Relaxed structures from a DFT study of the reaction O-Sn(OMe)3* + H2O → O-Sn(OH)(OMe)2* + MeOH (co-reactant's ligand exchange; following O-H* + Sn(OMe)4 → O-Sn(OMe)3* + MeOH; the grafted Sn is bonded to one O and one OH of the surface) on amorphous InGaZnO4 with 6.9 OH per nm²

They can include metastable forms and reference structures, such as a clean host or a free molecule. Learned potentials proposed many of the starting structures, and made any amorphous part.

A slab (C3Ga12H22In12O58SnZn12), relaxed in r2SCAN+rVV10 with the first 49 atoms held:
120
Lattice="10.829 0 0 0.3179 10.7511 0 0 0 27.5" pbc="T T F"
H 6.159 1.301 6.038
H 9.985 6.903 6
O 6.706 1.677 6.732
H 1.831 8.44 6.737
O 10.09 6.826 6.95
O 8.868 9.608 7.05
H 6.772 5.285 7.134
O 2.513 8.651 7.381
H 3.297 10.146 7.561
Zn 3.717 7.121 7.902
Zn 6.086 3.032 8.03
O 6.423 4.947 7.963
O 2.601 5.678 8.016
In 7.698 0.346 8.124
Zn 0.766 6.134 8.088
Ga 9.493 8.29 8.071
O 3.888 10.652 8.162
O 5.386 7.717 8.442
O 4.489 2.702 9.114
O 0.259 7.92 9.051
O 1.716 3.176 9.243
Zn 1.709 9.127 9.236
Ga 4.83 9.322 9.173
O 7.258 2.042 9.269
In 2.622 1.39 9.402
H 9.552 5.044 9.396
O 10.501 5.272 9.447
O 6.345 10.305 9.376
O 8.415 7.617 9.45
In 3.377 4.463 9.578
In 6.727 6.307 9.645
O 9.246 10.389 9.787
O 0.994 0.127 9.881
O 3.435 8.629 10.243
In 5.629 1.426 10.6
O 8.09 4.944 10.619
O 4.987 5.459 10.582
Ga 10.218 0.599 10.681
O 9.913 2.411 10.734
Zn 8.079 2.971 10.749
In 10.23 7.105 10.838
In 7.68 9.351 10.783
In 0.573 3.853 10.89
O 3.678 0.929 11.12
O 2.184 5.177 11.183
Zn 4.381 7.154 11.381
O 6.287 7.765 11.385
O 6.467 2.804 11.964
Zn 2.419 8.977 11.968
O 0.568 8.5 11.879
O 6.574 0.069 11.984
O 1.525 2.356 12.122
O 10.402 5.552 12.219
Zn 5.681 4.563 12.27
Ga 8.683 4.984 12.433
O 8.772 8.325 12.439
O 9.965 0.338 12.52
Ga 2.877 1.196 12.86
O 3.284 7.318 12.894
Ga 7.13 7.555 13.063
Ga 10.29 9.337 13.08
O 8.919 3.314 13.179
O 7.193 5.727 13.231
In 2.32 5.425 13.288
O 3.043 10.114 13.317
In 10.747 2.168 13.47
In 6.464 1.208 13.635
O 4.31 4.666 13.67
O 4.401 1.693 13.903
Zn 4.069 8.608 14.146
O 5.972 8.435 14.16
O 1.63 1.33 14.459
O 0.987 4.045 14.525
Ga 4.741 3.286 14.779
O 10.794 9.601 14.831
O 1.404 6.525 14.91
O 6.585 2.901 14.99
Ga 8.376 3.308 14.971
Zn 1.868 10.295 15.201
O 7.602 10.732 15.159
H 6.145 5.933 15.299
O 9.65 2.016 15.381
H 1.919 7.215 15.372
O 8.352 7.926 15.507
O 9.123 4.838 15.598
Ga 6.919 9.098 15.614
Zn 9.128 0.239 15.733
Ga 0.205 5.295 15.767
O 2.949 8.738 15.765
In 1.657 2.569 16.086
O 6.486 5.834 16.2
Zn 10.254 8.385 16.235
O 3.661 3.367 16.3
Ga 8.42 6.32 16.443
H 3.507 8.947 16.526
H 3.743 4.244 16.75
O 10.286 6.633 16.899
O 1.493 0.683 17.016
O 5.804 8.791 17.023
O 0.777 4.106 17.216
O 9.957 10.015 17.352
H 0.707 0.481 17.541
O 3.999 5.908 17.465
H 10.897 3.919 17.839
Sn 5.667 6.975 17.752
H 2.34 7.131 17.814
H 9.315 9.947 18.063
O 7.662 6.478 18.213
H 2.191 5.443 18.323
C 2.873 6.289 18.271
H 9.419 6.956 19.162
H 3.184 6.561 19.282
C 8.348 7.085 19.315
H 8.11 8.152 19.376
O 5.387 7.343 19.68
H 5.542 9.434 19.674
H 3.889 8.81 19.755
C 4.923 8.624 20.074
H 8.026 6.612 20.241
H 4.952 8.665 21.166

A slab (C3Ga12H22In12O58SnZn12), relaxed in r2SCAN+rVV10 with the first 49 atoms held:
120
Lattice="10.829 0 0 0.3179 10.7511 0 0 0 27.5" pbc="T T F"
H 6.159 1.301 6.038
H 9.985 6.903 6
O 6.706 1.677 6.732
H 1.831 8.44 6.737
O 10.09 6.826 6.95
O 8.868 9.608 7.05
H 6.772 5.285 7.134
O 2.513 8.651 7.381
H 3.297 10.146 7.561
Zn 3.717 7.121 7.902
Zn 6.086 3.032 8.03
O 6.423 4.947 7.963
O 2.601 5.678 8.016
In 7.698 0.346 8.124
Zn 0.766 6.134 8.088
Ga 9.493 8.29 8.071
O 3.888 10.652 8.162
O 5.386 7.717 8.442
O 4.489 2.702 9.114
O 0.259 7.92 9.051
O 1.716 3.176 9.243
Zn 1.709 9.127 9.236
Ga 4.83 9.322 9.173
O 7.258 2.042 9.269
In 2.622 1.39 9.402
H 9.552 5.044 9.396
O 10.501 5.272 9.447
O 6.345 10.305 9.376
O 8.415 7.617 9.45
In 3.377 4.463 9.578
In 6.727 6.307 9.645
O 9.246 10.389 9.787
O 0.994 0.127 9.881
O 3.435 8.629 10.243
In 5.629 1.426 10.6
O 8.09 4.944 10.619
O 4.987 5.459 10.582
Ga 10.218 0.599 10.681
O 9.913 2.411 10.734
Zn 8.079 2.971 10.749
In 10.23 7.105 10.838
In 7.68 9.351 10.783
In 0.573 3.853 10.89
O 3.678 0.929 11.12
O 2.184 5.177 11.183
Zn 4.381 7.154 11.381
O 6.287 7.765 11.385
O 6.467 2.804 11.964
Zn 2.419 8.977 11.968
O 0.566 8.504 11.877
O 6.573 0.067 11.986
O 1.525 2.355 12.121
O 10.402 5.55 12.216
Zn 5.682 4.564 12.27
Ga 8.682 4.986 12.433
O 8.769 8.326 12.44
O 9.963 0.34 12.519
Ga 2.876 1.196 12.86
O 3.287 7.32 12.894
Ga 7.125 7.559 13.07
Ga 10.286 9.338 13.078
O 8.92 3.316 13.177
O 7.191 5.728 13.233
In 2.321 5.426 13.281
O 3.039 10.116 13.317
In 10.747 2.168 13.469
In 6.463 1.203 13.638
O 4.31 4.665 13.67
O 4.402 1.691 13.901
O 5.964 8.433 14.173
Zn 4.062 8.614 14.151
O 1.631 1.335 14.462
O 0.992 4.045 14.524
Ga 4.741 3.283 14.777
O 10.782 9.611 14.829
O 1.359 6.552 14.851
O 6.587 2.901 14.988
Ga 8.379 3.31 14.969
Zn 1.853 10.304 15.203
O 7.588 10.727 15.171
H 6.151 5.892 15.313
H 1.88 7.246 15.304
O 9.649 2.016 15.379
O 8.344 7.917 15.494
O 9.132 4.841 15.588
Ga 6.913 9.089 15.629
Zn 9.115 0.245 15.737
Ga 0.209 5.306 15.748
O 2.907 8.727 15.747
In 1.652 2.576 16.089
O 6.494 5.8 16.214
Zn 10.246 8.392 16.226
O 3.665 3.366 16.298
Ga 8.43 6.318 16.44
H 3.424 8.891 16.546
H 3.71 4.258 16.719
O 10.295 6.64 16.891
O 1.476 0.693 17.017
O 5.822 8.77 17.057
O 0.867 4.177 17.195
O 3.948 5.978 17.396
O 9.935 10.011 17.354
H 2.019 6.739 17.497
H 0.697 0.493 17.553
Sn 5.668 6.953 17.745
H 0.281 4.11 17.953
H 9.287 9.934 18.058
C 2.817 6.409 18.164
O 7.691 6.505 18.21
H 2.44 5.576 18.762
H 3.07 7.232 18.839
H 9.436 7.182 19.061
C 8.365 7.198 19.266
H 8.009 8.229 19.336
O 5.368 7.252 19.678
H 8.159 6.702 20.214
H 4.347 5.52 20.267
H 6.107 5.467 20.487
C 5.227 6.126 20.519
H 5.11 6.482 21.545

A slab (C3Ga12H22In12O58SnZn12), relaxed in r2SCAN+rVV10 with the first 49 atoms held:
120
Lattice="10.829 0 0 0.3179 10.7511 0 0 0 27.5" pbc="T T F"
H 6.159 1.301 6.038
H 9.985 6.903 6
O 6.706 1.677 6.732
H 1.831 8.44 6.737
O 10.09 6.826 6.95
O 8.868 9.608 7.05
H 6.772 5.285 7.134
O 2.513 8.651 7.381
H 3.297 10.146 7.561
Zn 3.717 7.121 7.902
Zn 6.086 3.032 8.03
O 6.423 4.947 7.963
O 2.601 5.678 8.016
In 7.698 0.346 8.124
Zn 0.766 6.134 8.088
Ga 9.493 8.29 8.071
O 3.888 10.652 8.162
O 5.386 7.717 8.442
O 4.489 2.702 9.114
O 0.259 7.92 9.051
O 1.716 3.176 9.243
Zn 1.709 9.127 9.236
Ga 4.83 9.322 9.173
O 7.258 2.042 9.269
In 2.622 1.39 9.402
H 9.552 5.044 9.396
O 10.501 5.272 9.447
O 6.345 10.305 9.376
O 8.415 7.617 9.45
In 3.377 4.463 9.578
In 6.727 6.307 9.645
O 9.246 10.389 9.787
O 0.994 0.127 9.881
O 3.435 8.629 10.243
In 5.629 1.426 10.6
O 8.09 4.944 10.619
O 4.987 5.459 10.582
Ga 10.218 0.599 10.681
O 9.913 2.411 10.734
Zn 8.079 2.971 10.749
In 10.23 7.105 10.838
In 7.68 9.351 10.783
In 0.573 3.853 10.89
O 3.678 0.929 11.12
O 2.184 5.177 11.183
Zn 4.381 7.154 11.381
O 6.287 7.765 11.385
O 6.467 2.804 11.964
Zn 2.419 8.977 11.968
O 0.553 8.513 11.885
O 6.567 0.065 11.973
O 1.538 2.335 12.107
O 10.392 5.54 12.201
Zn 5.671 4.562 12.289
Ga 8.675 4.983 12.431
O 9.971 0.331 12.53
O 8.753 8.321 12.481
Ga 2.888 1.196 12.883
O 3.319 7.33 12.906
Ga 7.091 7.555 13.057
Ga 10.282 9.329 13.12
O 8.914 3.309 13.188
O 7.187 5.729 13.225
In 2.337 5.433 13.258
O 3.026 10.12 13.327
In 10.759 2.166 13.441
In 6.518 1.242 13.604
O 4.304 4.647 13.696
O 4.439 1.688 13.891
O 5.985 8.404 14.227
Zn 4.069 8.64 14.179
O 0.965 4.064 14.431
O 1.615 1.348 14.502
O 1.214 6.642 14.644
Ga 4.75 3.266 14.811
O 10.726 9.554 14.897
O 6.617 2.885 15.016
Ga 8.403 3.36 14.986
O 7.756 10.722 15.016
H 1.715 7.302 15.165
Zn 1.822 10.306 15.247
O 9.721 2.11 15.427
H 5.773 5.896 15.351
O 9.063 5.007 15.508
Ga 0.18 5.359 15.585
Ga 6.909 9.212 15.621
Zn 9.212 0.305 15.744
O 2.862 8.702 15.733
O 8.204 7.898 15.845
In 1.422 2.614 16.135
O 6.126 5.624 16.209
O 3.575 3.23 16.277
Ga 7.852 6.172 16.336
Zn 10.073 8.388 16.382
H 3.383 8.801 16.542
H 3.711 3.98 16.868
O 5.683 9.437 16.934
O 1.347 0.704 17.027
O 10.612 6.675 16.952
O 0.669 4.278 17.131
H 5.613 10.355 17.212
O 9.849 10.063 17.411
H 0.643 0.47 17.644
H 9.165 10.059 18.085
O 8.326 5.862 18.152
H 9.874 2.178 18.252
H 8.317 3.027 18.28
Sn 10.385 5.348 18.471
H 6.595 4.843 18.715
C 9.178 2.725 18.9
H 1.76 7.558 18.89
C 7.283 5.592 19.11
H 6.734 6.514 19.307
H 0.248 8.361 19.348
O 9.79 3.813 19.555
H 8.807 2.037 19.666
C 0.984 7.611 19.662
O 0.39 6.348 19.924
H 7.737 5.222 20.028
H 1.443 7.951 20.593

A slab (C3Ga12H22In12O58SnZn12), relaxed in r2SCAN+rVV10 with the first 49 atoms held:
120
Lattice="10.829 0 0 0.3179 10.7511 0 0 0 27.5" pbc="T T F"
H 6.159 1.301 6.038
H 9.985 6.903 6
O 6.706 1.677 6.732
H 1.832 8.44 6.737
O 10.09 6.826 6.95
O 8.868 9.608 7.05
H 6.772 5.285 7.134
O 2.513 8.651 7.381
H 3.297 10.146 7.561
Zn 3.717 7.121 7.902
Zn 6.086 3.032 8.03
O 6.423 4.947 7.963
O 2.601 5.678 8.016
In 7.698 0.346 8.124
Zn 0.766 6.134 8.088
Ga 9.493 8.29 8.071
O 3.888 10.652 8.162
O 5.386 7.717 8.442
O 4.489 2.702 9.114
O 0.259 7.92 9.051
O 1.716 3.176 9.243
Zn 1.709 9.127 9.236
Ga 4.83 9.322 9.173
O 7.258 2.042 9.269
In 2.622 1.39 9.402
H 9.552 5.044 9.396
O 10.501 5.272 9.447
O 8.415 7.617 9.45
O 6.345 10.305 9.376
In 3.377 4.463 9.578
In 6.727 6.307 9.645
O 9.246 10.39 9.787
O 0.994 0.127 9.881
O 3.435 8.628 10.243
In 5.629 1.426 10.6
O 8.09 4.944 10.619
O 4.987 5.459 10.582
Ga 10.218 0.599 10.681
O 9.913 2.411 10.734
Zn 8.079 2.971 10.749
In 10.23 7.105 10.838
In 7.68 9.351 10.783
In 0.573 3.853 10.89
O 3.678 0.929 11.12
O 2.184 5.177 11.183
Zn 4.381 7.154 11.381
O 6.286 7.765 11.385
O 6.467 2.804 11.964
Zn 2.419 8.978 11.968
O 0.567 8.51 11.88
O 6.596 0.104 11.972
O 10.426 5.531 12.202
O 1.525 2.391 12.335
Zn 5.695 4.6 12.274
Ga 8.688 5.006 12.416
O 8.78 8.309 12.361
O 10.027 0.344 12.552
Ga 2.917 1.245 12.796
O 3.246 7.348 12.867
Ga 10.241 9.311 13.079
O 8.92 3.34 13.172
O 7.167 5.709 13.186
Ga 7.15 7.567 13.18
In 2.237 5.446 13.255
O 2.883 10.233 13.312
In 6.459 1.283 13.604
O 4.208 4.664 13.583
In 10.731 2.192 13.662
O 4.345 1.703 13.92
O 5.848 8.658 13.999
Zn 4.005 8.622 14.122
O 0.946 4.08 14.624
Ga 4.678 3.341 14.721
O 1.181 6.668 14.653
O 6.504 3.019 14.941
Ga 8.277 3.472 14.93
O 10.653 9.547 14.866
Zn 1.704 10.208 14.912
O 1.322 1.321 15.029
O 8.05 7.834 15.003
O 7.216 0.059 15.115
H 1.719 7.361 15.093
O 9.39 2.09 15.417
O 9.107 4.986 15.519
Ga 6.834 9.171 15.466
O 2.744 8.672 15.59
Zn 9.039 0.228 15.661
Ga 10.987 5.491 15.711
O 3.722 3.431 16.318
Ga 8.4 6.536 16.272
In 1.616 2.853 16.365
H 3.052 8.737 16.499
Zn 10.639 8.662 16.733
H 3.848 4.26 16.794
O 10.16 6.874 16.81
H 10.01 2.27 16.915
H 3.539 0.022 16.965
O 5.948 8.942 17.036
O 1.218 4.81 17.183
O 7.021 6.209 17.363
O 9.913 10.36 17.401
H 6.505 7.023 17.464
O 10.687 2.329 17.649
H 6.234 9.576 17.701
C 3.426 0.628 17.869
O 2.183 1.321 17.886
H 4.234 1.362 17.891
O 1.392 9.287 17.931
H 0.705 4.807 17.999
Sn 0.335 0.446 18.285
H 3.175 8.472 18.647
H 3.83 10.73 18.743
H 1.735 7.436 18.769
C 2.099 8.462 18.86
H 1.944 8.807 19.885
O 0.28 0.439 20.236
H 1.474 2.106 20.669
H 10.55 2.402 20.703
C 0.502 1.666 20.92
H 0.487 1.452 21.99

A slab (C3Ga12H22In12O58SnZn12), relaxed in r2SCAN+rVV10 with the first 49 atoms held:
120
Lattice="10.829 0 0 0.3179 10.7511 0 0 0 30" pbc="T T F"
H 6.159 1.301 6.038
H 9.985 6.903 6
O 6.706 1.677 6.732
H 1.832 8.44 6.737
O 10.09 6.826 6.95
O 8.868 9.608 7.05
H 6.772 5.285 7.134
O 2.513 8.651 7.381
H 3.297 10.146 7.561
Zn 3.717 7.121 7.902
Zn 6.086 3.032 8.03
O 6.423 4.947 7.963
O 2.601 5.678 8.016
In 7.698 0.346 8.124
Zn 0.766 6.134 8.088
Ga 9.493 8.29 8.071
O 3.888 10.652 8.162
O 5.386 7.717 8.442
O 4.489 2.702 9.114
O 0.259 7.92 9.051
O 1.716 3.176 9.243
Zn 1.709 9.127 9.236
Ga 4.83 9.322 9.173
O 7.258 2.042 9.269
In 2.622 1.39 9.402
H 9.552 5.044 9.396
O 10.501 5.272 9.447
O 8.415 7.617 9.45
O 6.345 10.305 9.376
In 3.377 4.463 9.578
In 6.727 6.307 9.645
O 9.246 10.39 9.787
O 0.994 0.127 9.881
O 3.435 8.628 10.243
In 5.629 1.426 10.6
O 8.09 4.944 10.619
O 4.987 5.459 10.582
Ga 10.218 0.599 10.681
O 9.913 2.411 10.734
Zn 8.079 2.971 10.749
In 10.23 7.105 10.838
In 7.68 9.351 10.783
In 0.573 3.853 10.89
O 3.678 0.929 11.12
O 2.184 5.177 11.183
Zn 4.381 7.154 11.381
O 6.286 7.765 11.385
O 6.467 2.804 11.964
Zn 2.419 8.978 11.968
O 0.567 8.51 11.881
O 6.595 0.103 11.972
O 10.425 5.53 12.202
O 1.526 2.392 12.331
Zn 5.695 4.599 12.273
Ga 8.687 5.005 12.417
O 8.779 8.309 12.36
O 10.027 0.344 12.552
Ga 2.918 1.246 12.797
O 3.247 7.349 12.869
Ga 10.239 9.311 13.078
O 8.918 3.338 13.175
O 7.166 5.708 13.186
Ga 7.149 7.567 13.18
In 2.239 5.446 13.255
O 2.888 10.233 13.309
In 6.463 1.284 13.603
O 4.209 4.662 13.584
In 10.732 2.195 13.659
O 4.347 1.702 13.921
O 5.848 8.656 14.005
Zn 4.005 8.622 14.128
O 0.946 4.081 14.621
Ga 4.681 3.341 14.723
O 1.18 6.667 14.652
O 6.507 3.017 14.944
Ga 8.28 3.47 14.935
O 10.652 9.547 14.864
Zn 1.699 10.209 14.899
O 1.329 1.323 15.014
O 8.055 7.833 15
O 7.225 0.059 15.11
H 1.717 7.362 15.092
O 9.4 2.094 15.425
O 9.108 4.986 15.52
Ga 6.843 9.172 15.465
O 2.735 8.676 15.588
Zn 9.046 0.232 15.664
Ga 10.988 5.489 15.711
O 3.723 3.428 16.318
Ga 8.4 6.536 16.271
In 1.618 2.848 16.36
H 3.017 8.751 16.505
Zn 10.645 8.657 16.728
H 3.565 0.149 16.754
H 3.847 4.257 16.796
O 10.161 6.871 16.812
H 10.023 2.264 16.935
O 5.973 8.951 17.045
O 1.218 4.803 17.181
O 7.017 6.212 17.359
O 9.93 10.357 17.399
H 6.512 7.032 17.469
C 3.438 0.588 17.75
O 10.706 2.318 17.662
H 6.252 9.601 17.697
O 2.204 1.291 17.852
H 4.256 1.291 17.919
O 1.404 9.26 17.94
H 0.708 4.798 17.999
Sn 0.359 0.429 18.281
H 3.81 10.543 18.494
H 3.104 8.313 18.689
H 1.575 7.427 18.875
C 2.035 8.418 18.91
H 1.924 8.829 19.915
O 0.318 0.418 20.232
H 1.469 2.123 20.635
H 10.538 2.357 20.737
C 0.523 1.648 20.918
H 0.558 1.424 21.986

A slab (C3Ga12H24In12O59SnZn12), relaxed in r2SCAN+rVV10 with the first 49 atoms held:
123
Lattice="10.829 0 0 0.3179 10.7511 0 0 0 30" pbc="T T F"
H 6.159 1.301 6.038
H 9.985 6.903 6
O 6.706 1.677 6.732
H 1.832 8.44 6.737
O 10.09 6.826 6.95
O 8.868 9.608 7.05
H 6.772 5.285 7.134
O 2.513 8.651 7.381
H 3.297 10.146 7.561
Zn 3.717 7.121 7.902
Zn 6.086 3.032 8.03
O 6.423 4.947 7.963
O 2.601 5.678 8.016
In 7.698 0.346 8.124
Zn 0.766 6.134 8.088
Ga 9.493 8.29 8.071
O 3.888 10.652 8.162
O 5.386 7.717 8.442
O 4.489 2.702 9.114
O 0.259 7.92 9.051
O 1.716 3.176 9.243
Zn 1.709 9.127 9.236
Ga 4.83 9.322 9.173
O 7.258 2.042 9.269
In 2.622 1.39 9.402
H 9.552 5.044 9.396
O 10.501 5.272 9.447
O 8.415 7.617 9.45
O 6.345 10.305 9.376
In 3.377 4.463 9.578
In 6.727 6.307 9.645
O 9.246 10.39 9.787
O 0.994 0.127 9.881
O 3.435 8.628 10.243
In 5.629 1.426 10.6
O 8.09 4.944 10.619
O 4.987 5.459 10.582
Ga 10.218 0.599 10.681
O 9.913 2.411 10.734
Zn 8.079 2.971 10.749
In 10.23 7.105 10.838
In 7.68 9.351 10.783
In 0.573 3.853 10.89
O 3.678 0.929 11.12
O 2.184 5.177 11.183
Zn 4.381 7.154 11.381
O 6.286 7.765 11.385
O 6.467 2.804 11.964
Zn 2.419 8.978 11.968
O 0.563 8.492 11.882
O 6.601 0.107 11.965
O 10.422 5.522 12.206
Zn 5.691 4.592 12.269
O 8.778 8.309 12.345
O 1.519 2.466 12.365
Ga 8.676 5.01 12.422
O 10.007 0.351 12.548
Ga 2.875 1.247 12.763
O 3.235 7.304 12.888
Ga 10.242 9.313 13.069
O 8.898 3.34 13.18
In 2.153 5.432 13.246
O 7.148 5.721 13.191
Ga 7.132 7.592 13.166
O 2.72 10.307 13.23
In 6.438 1.287 13.588
O 4.204 4.662 13.613
In 10.711 2.19 13.67
O 4.315 1.676 13.902
O 5.797 8.665 13.995
Zn 4.069 8.051 14.47
O 0.914 4.097 14.64
O 1.089 6.681 14.637
Ga 4.623 3.277 14.732
H 4.634 5.725 14.821
O 6.463 3.026 14.941
Ga 8.242 3.46 14.933
O 8.059 7.882 14.948
O 10.627 9.56 14.857
Zn 1.717 10.219 14.853
O 7.218 0.095 15.096
O 1.245 1.326 15.074
H 1.601 7.407 15.058
Ga 6.826 9.211 15.42
O 9.373 2.117 15.454
O 9.052 4.995 15.51
O 4.579 6.335 15.607
O 2.641 8.681 15.604
Zn 9.046 0.245 15.654
Ga 10.939 5.494 15.72
H 5.447 6.3 16.101
Ga 8.361 6.568 16.197
O 3.664 3.479 16.315
In 1.576 2.854 16.392
H 3.579 0.277 16.609
H 3.705 4.409 16.59
H 2.714 8.718 16.568
Zn 10.616 8.659 16.679
O 10.086 6.88 16.825
H 10 2.264 16.989
O 6.819 6.311 17.122
O 6.114 9.002 17.083
O 1.154 4.816 17.194
O 9.905 10.347 17.397
H 6.549 7.181 17.473
C 3.422 0.543 17.661
O 10.689 2.305 17.711
H 6.349 9.74 17.654
O 2.193 1.246 17.835
O 1.403 9.204 17.939
H 4.242 1.19 17.983
H 0.657 4.831 18.019
Sn 0.352 0.395 18.265
H 3.751 10.378 18.253
H 2.056 7.39 18.66
C 1.687 8.343 19.05
H 0.791 8.16 19.649
H 2.448 8.788 19.695
O 0.307 0.355 20.216
H 1.435 2.067 20.653
H 10.501 2.279 20.745
C 0.493 1.576 20.922
H 0.522 1.337 21.987

A slab (C3Ga12H24In12O59SnZn12), relaxed in r2SCAN+rVV10 with the first 49 atoms held:
123
Lattice="10.829 0 0 0.3179 10.7511 0 0 0 30" pbc="T T F"
H 6.159 1.301 6.038
H 9.985 6.903 6
O 6.706 1.677 6.732
H 1.832 8.44 6.737
O 10.09 6.826 6.95
O 8.868 9.608 7.05
H 6.772 5.285 7.134
O 2.513 8.651 7.381
H 3.297 10.146 7.561
Zn 3.717 7.121 7.902
Zn 6.086 3.032 8.03
O 6.423 4.947 7.963
O 2.601 5.678 8.016
In 7.698 0.346 8.124
Zn 0.766 6.134 8.088
Ga 9.493 8.29 8.071
O 3.888 10.652 8.162
O 5.386 7.717 8.442
O 4.489 2.702 9.114
O 0.259 7.92 9.051
O 1.716 3.176 9.243
Zn 1.709 9.127 9.236
Ga 4.83 9.322 9.173
O 7.258 2.042 9.269
In 2.622 1.39 9.402
H 9.552 5.044 9.396
O 10.501 5.272 9.447
O 8.415 7.617 9.45
O 6.345 10.305 9.376
In 3.377 4.463 9.578
In 6.727 6.307 9.645
O 9.246 10.39 9.787
O 0.994 0.127 9.881
O 3.435 8.628 10.243
In 5.629 1.426 10.6
O 8.09 4.944 10.619
O 4.987 5.459 10.582
Ga 10.218 0.599 10.681
O 9.913 2.411 10.734
Zn 8.079 2.971 10.749
In 10.23 7.105 10.838
In 7.68 9.351 10.783
In 0.573 3.853 10.89
O 3.678 0.929 11.12
O 2.184 5.177 11.183
Zn 4.381 7.154 11.381
O 6.286 7.765 11.385
O 6.467 2.804 11.964
Zn 2.419 8.978 11.968
O 0.564 8.511 11.88
O 6.623 0.12 11.964
O 10.426 5.541 12.207
Zn 5.694 4.594 12.276
O 1.524 2.397 12.353
Ga 8.685 5.016 12.413
O 8.775 8.316 12.387
O 10.034 0.348 12.555
Ga 2.916 1.245 12.793
O 3.243 7.344 12.866
Ga 10.25 9.32 13.084
O 8.934 3.358 13.181
O 7.168 5.723 13.193
Ga 7.134 7.585 13.174
In 2.242 5.436 13.259
O 2.858 10.241 13.312
In 6.453 1.272 13.612
O 4.201 4.641 13.564
In 10.738 2.181 13.689
O 4.345 1.688 13.917
O 5.851 8.739 13.917
Zn 4.012 8.646 14.083
O 0.934 4.079 14.634
Ga 4.657 3.33 14.729
O 1.212 6.661 14.688
O 6.497 3.026 14.935
Ga 8.271 3.465 14.924
O 10.659 9.539 14.875
Zn 1.721 10.196 14.944
O 7.181 0.043 15.14
O 1.309 1.311 15.077
H 1.756 7.336 15.14
O 7.939 7.822 15.057
O 9.364 2.069 15.411
Ga 6.727 9.185 15.483
O 9.089 4.973 15.577
O 2.832 8.68 15.62
Zn 9.001 0.209 15.691
Ga 0.172 5.476 15.73
O 3.717 3.458 16.311
Ga 8.441 6.567 16.263
In 1.657 2.863 16.389
H 3.294 8.875 16.445
H 4.086 6.7 16.573
H 3.866 4.374 16.665
O 10.177 6.89 16.814
Zn 10.678 8.68 16.752
H 10.015 2.266 16.887
O 5.65 8.959 16.922
O 4.439 5.915 17.003
H 3.598 0.075 17.12
H 5.399 6.083 17.129
O 1.201 4.811 17.203
O 9.924 10.364 17.417
O 7.089 6.436 17.492
H 6.018 8.246 17.464
O 10.678 2.344 17.634
O 1.41 9.323 17.91
C 3.447 0.719 17.991
O 2.183 1.378 17.95
H 4.233 1.475 17.992
H 0.695 4.796 18.022
Sn 0.342 0.474 18.288
H 7.357 5.998 18.304
H 3.287 8.646 18.531
H 1.967 7.46 18.591
C 2.223 8.51 18.757
H 3.535 0.114 18.895
H 2.056 8.758 19.808
O 0.255 0.447 20.239
H 1.595 1.983 20.727
H 10.709 2.45 20.719
C 0.579 1.636 20.946
H 0.512 1.413 22.012
